Relaxed structures from a DFT study of C on Ge's site next to Si on Ge's site in Ge (Fd-3m); at the measured lattice

They can include metastable forms, forms that only their symmetry keeps from distorting, and reference structures, such as a clean host or a free molecule. Many lattices were held, and may come from another functional. Learned potentials proposed many of the starting structures, and made any amorphous part.

A supercell with the defect (1 C, 214 Ge and 1 Si atoms), relaxed in r2SCAN:
216
Lattice="-16.9712 0.0001 0 -0.0001 16.9732 0 0 0 -16.9735" pbc="T T T"
Ge -16.479 0.518 -16.48
Ge -1.93 15.066 -16.48
Ge -10.612 0.702 -16.27
Ge -4.937 0.712 -16.271
Ge -13.486 3.485 -16.27
Ge -7.776 3.53 -16.268
Ge -2.128 3.521 -16.27
Ge -16.269 6.359 -16.269
Ge -10.622 6.35 -16.27
Ge -4.947 6.359 -16.268
Ge -13.442 9.197 -16.268
Ge -7.766 9.206 -16.27
Ge -2.119 9.197 -16.269
Ge -16.265 12.031 -16.265
Ge -10.613 12.027 -16.268
Ge -4.901 12.072 -16.272
Ge -13.447 14.85 -16.264
Ge -7.775 14.854 -16.269
Ge -12.032 2.114 -14.86
Ge -6.357 2.122 -14.858
Ge -0.719 2.051 -14.926
Ge -14.857 4.939 -14.86
Ge -9.194 4.947 -14.857
Ge -3.536 4.944 -14.858
Ge -12.025 7.779 -14.858
Ge -6.36 7.781 -14.857
Ge -0.707 7.779 -14.857
Ge -14.852 10.613 -14.854
Ge -9.191 10.613 -14.858
Ge -3.528 10.62 -14.859
Ge -12.025 13.44 -14.854
Ge -6.352 13.444 -14.859
Ge -0.698 13.523 -14.938
Ge -14.936 16.259 -14.938
Ge -9.192 16.266 -14.857
Ge -3.465 16.278 -14.926
Ge -13.494 0.701 -13.495
Ge -16.27 3.484 -13.488
Ge -2.116 12.079 -13.494
Ge -4.901 14.858 -13.486
Ge -7.772 0.704 -13.445
Ge -2.127 0.709 -13.443
Ge -10.614 3.528 -13.442
Ge -4.951 3.535 -13.437
Ge -13.443 6.357 -13.442
Ge -7.78 6.364 -13.439
Ge -2.121 6.356 -13.444
Ge -16.268 9.197 -13.442
Ge -10.608 9.192 -13.44
Ge -4.944 9.199 -13.442
Ge -13.438 12.022 -13.437
Ge -7.773 12.027 -13.442
Ge -16.265 14.851 -13.446
Ge -10.613 14.853 -13.442
Ge -0.705 4.919 -12.053
Ge -0.708 10.642 -12.057
Ge -12.055 16.269 -12.057
Ge -6.334 16.266 -12.053
Ge -14.857 2.114 -12.036
Ge -9.192 2.116 -12.028
Ge -3.536 2.122 -12.024
Ge -12.023 4.948 -12.025
Ge -6.363 4.95 -12.023
Ge -14.855 7.779 -12.027
Ge -9.192 7.78 -12.025
Ge -3.53 7.779 -12.028
Ge -12.021 10.609 -12.024
Ge -6.361 10.61 -12.025
Ge -14.852 13.44 -12.028
Ge -9.191 13.443 -12.027
Ge -3.528 13.445 -12.035
Ge -0.708 16.267 -12.034
Ge -16.269 0.703 -10.612
Ge -10.622 0.701 -10.621
Ge -4.946 0.703 -10.609
Ge -13.442 3.528 -10.614
Ge -7.778 3.53 -10.605
Ge -2.12 3.529 -10.609
Ge -16.27 6.35 -10.621
Ge -10.609 6.362 -10.608
Ge -4.946 6.363 -10.605
Ge -13.44 9.192 -10.607
Ge -7.778 9.193 -10.608
Ge -2.117 9.206 -10.621
Ge -16.268 12.027 -10.611
Ge -10.608 12.025 -10.607
Ge -4.944 12.027 -10.614
Ge -13.442 14.853 -10.612
Ge -7.766 14.855 -10.621
Ge -2.119 14.854 -10.611
Ge -12.025 2.117 -9.194
Ge -6.358 2.116 -9.19
Ge -0.707 2.117 -9.193
Ge -14.854 4.947 -9.196
Ge -9.191 4.948 -9.194
Ge -3.53 4.945 -9.19
Ge -12.022 7.78 -9.194
Ge -6.362 7.779 -9.194
Ge -0.707 7.777 -9.192
Ge -14.855 10.612 -9.193
Ge -9.192 10.61 -9.194
Ge -3.53 10.613 -9.194
Ge -12.025 13.443 -9.194
Ge -6.36 13.442 -9.196
Ge -0.707 13.442 -9.193
Ge -14.854 16.266 -9.194
Ge -9.189 16.267 -9.192
Ge -3.53 16.266 -9.193
Ge -13.445 0.704 -7.771
Ge -7.76 0.7 -7.759
Ge -2.118 0.701 -7.771
Ge -16.268 3.53 -7.774
Ge -10.606 3.53 -7.777
Ge -4.943 3.527 -7.768
Ge -2.117 6.344 -7.759
Ge -13.439 6.364 -7.779
Ge -7.777 6.361 -7.776
Ge -16.27 9.206 -7.764
Ge -10.609 9.193 -7.777
Ge -4.946 9.19 -7.778
Ge -13.443 12.027 -7.772
Ge -7.78 12.024 -7.779
Ge -2.121 12.03 -7.77
Ge -16.269 14.854 -7.773
Ge -10.622 14.855 -7.765
Ge -4.947 14.853 -7.774
Ge -14.856 2.122 -6.358
Ge -9.187 2.116 -6.36
Ge -12.02 4.95 -6.365
Ge -6.359 4.947 -6.361
Ge -14.854 7.781 -6.362
Ge -9.191 7.779 -6.363
Ge -3.53 7.775 -6.36
Ge -12.023 10.611 -6.363
Ge -6.363 10.608 -6.365
Ge -14.857 13.445 -6.354
Ge -9.194 13.442 -6.362
Ge -3.536 13.444 -6.358
Ge -0.706 16.266 -6.351
Ge -3.527 2.113 -6.349
Ge -0.709 4.912 -6.326
Ge -0.705 10.638 -6.334
Ge -12.05 16.265 -6.336
Ge -6.324 16.267 -6.325
Ge -16.271 0.712 -4.934
Ge -10.61 0.704 -4.944
Ge -4.883 0.696 -4.882
Ge -13.437 3.535 -4.949
Ge -7.768 3.527 -4.941
Ge -2.115 3.469 -4.883
Ge -16.268 6.36 -4.945
Ge -10.606 6.362 -4.945
Ge -4.943 6.353 -4.941
Ge -13.442 9.199 -4.943
Ge -7.778 9.19 -4.945
Ge -2.12 9.195 -4.944
Ge -10.614 12.027 -4.943
Ge -4.951 12.022 -4.949
Ge -16.27 12.073 -4.899
Ge -13.486 14.855 -4.899
Ge -7.776 14.853 -4.945
Ge -2.128 14.856 -4.935
Ge -12.022 2.122 -3.537
Ge -6.346 2.113 -3.528
Ge -14.856 4.944 -3.536
Ge -9.187 4.945 -3.531
Ge -3.527 4.934 -3.528
Ge -12.025 7.779 -3.531
Ge -6.358 7.775 -3.531
Ge -0.707 7.779 -3.531
Ge -14.857 10.621 -3.529
Ge -9.191 10.613 -3.531
Ge -3.535 10.61 -3.536
Ge -12.033 13.445 -3.528
Ge -6.357 13.444 -3.537
Ge -0.719 13.511 -3.466
Ge -14.921 16.277 -3.469
Ge -9.191 16.266 -3.531
Ge -0.724 2.01 -3.424
Ge -3.422 16.279 -3.423
Ge -13.444 0.711 -2.125
Ge -7.772 0.702 -2.116
Ge -16.271 3.52 -2.126
Ge -10.61 3.53 -2.118
Ge -4.883 3.467 -2.111
Ge -7.759 6.344 -2.114
Ge -13.445 6.356 -2.119
Ge -2.118 6.357 -2.116
Ge -16.269 9.198 -2.117
Ge -10.622 9.206 -2.115
Ge -4.946 9.195 -2.118
Ge -7.773 12.03 -2.119
Ge -2.127 12.029 -2.124
Ge -13.494 12.081 -2.116
Ge -10.613 14.855 -2.117
Ge -4.937 14.856 -2.127
Si -1.895 0.478 -1.893
Ge -16.478 15.066 -1.932
C -0.745 16.312 -0.753
Ge -3.421 2.008 -0.719
Ge -14.921 2.054 -0.718
Ge -9.191 2.117 -0.708
Ge -12.05 4.922 -0.707
Ge -6.324 4.911 -0.709
Ge -0.706 4.937 -0.707
Ge -14.854 7.78 -0.708
Ge -9.189 7.777 -0.709
Ge -3.53 7.778 -0.708
Ge -12.055 10.642 -0.71
Ge -6.333 10.638 -0.707
Ge -0.708 10.62 -0.708
Ge -9.192 13.442 -0.708
Ge -14.935 13.523 -0.7
Ge -3.465 13.512 -0.72
Ge -12.033 16.268 -0.709
Ge -6.351 16.265 -0.707
